Relaxed structures: Pm-3m CsBr(110) on Fm-3m MgSe(100)

6 cells of CsBr(110) on 10 of MgSe(100), with [001] along [01-2]; the film is strained by +0.9% and −4.9% in the plane and +1.1% along its normal. The learned potential PET-MAD placed the film on the substrate, for up to three pairs of terminations. DFT then relaxed up to 6 Å on each side of the interface, with the rest of the substrate held and the rest of the film rigid, and the same atoms of each slab alone.

The interface (36 Br, 36 Cs, 70 Mg and 70 Se atoms), relaxed in r2SCAN+rVV10:
212
Lattice="3.8544 11.5633 0 -11.5633 3.8544 0 0 0 50.4" pbc="T T F"
Se -1.921 1.92 7.564
Se -9.63 5.774 7.564
Se -5.775 5.774 7.564
Se -1.921 5.774 7.564
Se -9.63 9.629 7.564
Se -5.775 9.629 7.564
Se -1.921 9.629 7.564
Se 1.934 9.629 7.564
Se -5.775 13.483 7.564
Se -1.921 13.483 7.564
Mg -7.704 3.851 7.777
Mg -3.849 3.851 7.777
Mg 0.005 3.851 7.777
Mg -7.704 7.705 7.777
Mg -3.849 7.705 7.777
Mg 0.005 7.705 7.777
Mg -7.704 11.559 7.777
Mg -3.849 11.559 7.777
Mg 0.005 11.559 7.777
Mg -7.704 15.414 7.777
Mg -5.781 1.928 10.3
Mg -1.926 1.928 10.3
Mg -9.635 5.783 10.3
Mg -5.781 5.783 10.3
Mg -1.926 5.783 10.3
Mg 1.928 5.783 10.3
Mg -5.781 9.637 10.3
Mg -1.926 9.637 10.3
Mg 1.928 9.637 10.3
Mg -5.781 13.492 10.3
Se -7.71 3.852 10.407
Se -3.856 3.852 10.407
Se -0.002 3.852 10.407
Se -7.71 7.706 10.407
Se -3.856 7.706 10.407
Se -0.002 7.706 10.407
Se -7.71 11.561 10.407
Se -3.856 11.561 10.407
Se -0.002 11.561 10.407
Se 3.853 11.561 10.407
Mg 0 0 13.095
Se -5.782 1.927 13.095
Se -1.927 1.927 13.095
Mg -7.709 3.854 13.095
Mg -3.854 3.854 13.095
Mg 0 3.854 13.095
Se -9.636 5.782 13.095
Se -5.782 5.782 13.095
Se -1.927 5.782 13.095
Se 1.927 5.782 13.095
Mg -7.709 7.709 13.095
Mg -3.854 7.709 13.095
Mg 0 7.709 13.095
Se -5.782 9.636 13.095
Se -1.927 9.636 13.095
Se 1.927 9.636 13.095
Mg -7.709 11.563 13.095
Mg -3.854 11.563 13.095
Mg 0 11.563 13.095
Se -5.782 13.491 13.095
Se 0 0 15.82
Mg -5.782 1.927 15.82
Mg -1.927 1.927 15.82
Se -7.709 3.854 15.82
Se -3.854 3.854 15.82
Se 0 3.854 15.82
Mg -9.636 5.782 15.82
Mg -5.782 5.782 15.82
Mg -1.927 5.782 15.82
Mg 1.927 5.782 15.82
Se -7.709 7.709 15.82
Se -3.854 7.709 15.82
Se 0 7.709 15.82
Mg -5.782 9.636 15.82
Mg -1.927 9.636 15.82
Mg 1.927 9.636 15.82
Se -7.709 11.563 15.82
Se -3.854 11.563 15.82
Se 0 11.563 15.82
Mg -5.782 13.491 15.82
Mg 0 0 18.546
Se -5.782 1.927 18.546
Se -1.927 1.927 18.546
Mg -7.709 3.854 18.546
Mg -3.854 3.854 18.546
Mg 0 3.854 18.546
Se -9.636 5.782 18.546
Se -5.782 5.782 18.546
Se -1.927 5.782 18.546
Se 1.927 5.782 18.546
Mg -7.709 7.709 18.546
Mg -3.854 7.709 18.546
Mg 0 7.709 18.546
Se -5.782 9.636 18.546
Se -1.927 9.636 18.546
Se 1.927 9.636 18.546
Mg -7.709 11.563 18.546
Mg -3.854 11.563 18.546
Mg 0 11.563 18.546
Se -5.782 13.491 18.546
Se -3.854 3.847 21.189
Se -11.55 3.867 21.218
Se -7.713 7.708 21.231
Se -3.849 7.708 21.241
Se -7.705 11.572 21.192
Se -0.009 11.553 21.203
Mg -1.921 1.934 21.308
Se 0.011 3.863 21.282
Mg -9.607 5.765 21.348
Mg -5.801 5.755 21.326
Mg -1.926 5.784 21.335
Se -0.009 7.704 21.273
Mg -9.634 9.636 21.331
Mg -1.955 9.65 21.349
Mg 1.929 9.637 21.303
Mg -5.762 9.659 21.33
Se -7.705 3.854 21.352
Se -3.857 11.555 21.355
Mg -5.725 13.503 21.356
Mg -1.981 13.472 21.353
Mg -3.87 3.832 23.732
Mg -7.7 11.593 23.738
Mg -0.029 0.048 23.794
Mg -7.663 7.68 23.82
Mg -3.905 7.729 23.84
Mg 0.034 11.525 23.763
Mg -0.02 3.88 23.928
Mg 0.034 7.695 23.906
Se -1.954 1.933 24.032
Se -5.731 5.778 24.044
Se 1.952 9.65 24.02
Se -9.648 5.812 24.144
Se -1.962 5.779 24.122
Se -5.84 9.628 24.057
Se -1.902 9.602 24.149
Se -9.597 9.651 24.107
Se -1.846 13.437 24.098
Se -5.849 13.527 24.107
Mg -7.625 3.828 24.343
Mg -3.918 11.564 24.354
Br -7.269 3.786 27.032
Br -4.207 11.477 27.046
Cs -3.45 4.7 27.493
Cs -7.967 10.426 27.502
Cs -0.724 12.36 27.511
Br 0.052 5.626 27.644
Br -5.695 7.591 27.631
Cs -2.138 8.479 27.636
Cs -6.841 14.326 27.56
Br -1.17 1.795 27.746
Cs -9.308 6.674 27.663
Br 1.307 9.446 27.748
Br -4.176 2.774 30.519
Br -7.252 12.352 30.542
Cs -3.785 13.353 30.466
Cs -0.578 3.724 30.64
Br -9.843 4.643 30.596
Cs -6.366 5.659 30.58
Br -2.845 6.582 30.619
Cs 0.707 7.545 30.64
Br -8.579 8.553 30.626
Cs -5.053 9.488 30.589
Br -1.582 10.495 30.577
Cs 1.995 11.413 30.651
Br -1.213 1.783 33.645
Br -6.995 3.71 33.645
Cs -3.461 4.674 33.645
Br 0.072 5.637 33.645
Cs -9.243 6.601 33.645
Br -5.71 7.564 33.645
Cs -2.177 8.528 33.645
Br 1.357 9.492 33.645
Cs -7.958 10.455 33.645
Br -4.425 11.419 33.645
Cs -0.892 12.383 33.645
Cs -6.673 14.31 33.645
Br -4.104 2.747 36.699
Cs -0.571 3.71 36.699
Br -9.886 4.674 36.699
Cs -6.352 5.637 36.699
Br -2.819 6.601 36.699
Cs 0.714 7.564 36.699
Br -8.601 8.528 36.699
Cs -5.067 9.492 36.699
Br -1.534 10.455 36.699
Cs 1.999 11.419 36.699
Br -7.316 12.383 36.699
Cs -3.783 13.346 36.699
Br -1.214 1.784 39.778
Br -6.995 3.711 39.778
Cs -3.456 4.678 39.765
Br 0.071 5.638 39.778
Cs -9.237 6.605 39.765
Br -5.711 7.565 39.778
Cs -2.171 8.532 39.765
Br 1.356 9.493 39.778
Cs -7.952 10.46 39.765
Br -4.426 11.42 39.778
Cs -0.886 12.387 39.765
Cs -6.668 14.314 39.765
Br -4.111 2.752 42.823
Cs -0.576 3.715 42.808
Br -9.893 4.679 42.823
Cs -6.358 5.642 42.808
Br -2.826 6.606 42.823
Cs 0.709 7.569 42.808
Br -8.608 8.534 42.823
Cs -5.073 9.497 42.808
Br -1.542 10.461 42.823
Cs 1.994 11.424 42.808
Br -7.323 12.388 42.823
Cs -3.788 13.351 42.808

The strained slab of Pm-3m CsBr(110) alone (36 Br and 36 Cs atoms), relaxed in r2SCAN+rVV10:
72
Lattice="3.8544 11.5633 0 -11.5633 3.8544 0 0 0 28.8" pbc="T T F"
Br -6.996 3.721 6.745
Br -5.705 7.574 6.744
Br -1.216 1.785 6.758
Cs -3.456 4.678 6.76
Br 0.066 5.643 6.75
Cs -9.229 6.61 6.757
Cs -2.173 8.538 6.756
Br 1.355 9.495 6.755
Cs -7.959 10.464 6.761
Br -4.428 11.43 6.756
Cs -0.898 12.391 6.787
Cs -6.678 14.318 6.762
Br -4.101 2.755 9.797
Cs -0.57 3.708 9.804
Br -9.881 4.675 9.799
Cs -6.347 5.637 9.801
Br -2.82 6.604 9.797
Cs 0.72 7.56 9.807
Br -8.594 8.524 9.795
Cs -5.061 9.489 9.81
Br -1.529 10.452 9.798
Cs 2.006 11.414 9.805
Br -7.311 12.383 9.798
Cs -3.774 13.342 9.807
Br -1.204 1.778 12.878
Br -6.985 3.706 12.878
Cs -3.452 4.669 12.878
Br 0.081 5.633 12.878
Cs -9.234 6.596 12.878
Br -5.701 7.56 12.878
Cs -2.167 8.524 12.878
Br 1.366 9.487 12.878
Cs -7.949 10.451 12.878
Br -4.416 11.415 12.878
Cs -0.883 12.378 12.878
Cs -6.664 14.305 12.878
Br -4.095 2.742 15.932
Cs -0.561 3.706 15.932
Br -9.876 4.669 15.932
Cs -6.343 5.633 15.932
Br -2.81 6.596 15.932
Cs 0.724 7.56 15.932
Br -8.591 8.524 15.932
Cs -5.058 9.487 15.932
Br -1.525 10.451 15.932
Cs 2.008 11.414 15.932
Br -7.307 12.378 15.932
Cs -3.773 13.342 15.932
Br -1.205 1.779 19.011
Br -6.986 3.706 19.011
Cs -3.446 4.673 18.998
Br 0.08 5.634 19.011
Cs -9.228 6.601 18.998
Br -5.702 7.561 19.011
Cs -2.162 8.528 18.998
Br 1.365 9.488 19.011
Cs -7.943 10.455 18.998
Br -4.417 11.415 19.011
Cs -0.877 12.382 18.998
Cs -6.658 14.31 18.998
Cs -0.567 3.711 22.041
Cs -6.348 5.638 22.041
Cs 0.718 7.565 22.041
Cs -5.064 9.492 22.041
Cs 2.003 11.419 22.041
Cs -3.779 13.347 22.041
Br -4.102 2.748 22.056
Br -9.884 4.675 22.056
Br -2.817 6.602 22.056
Br -8.599 8.529 22.056
Br -1.532 10.457 22.056
Br -7.314 12.384 22.056
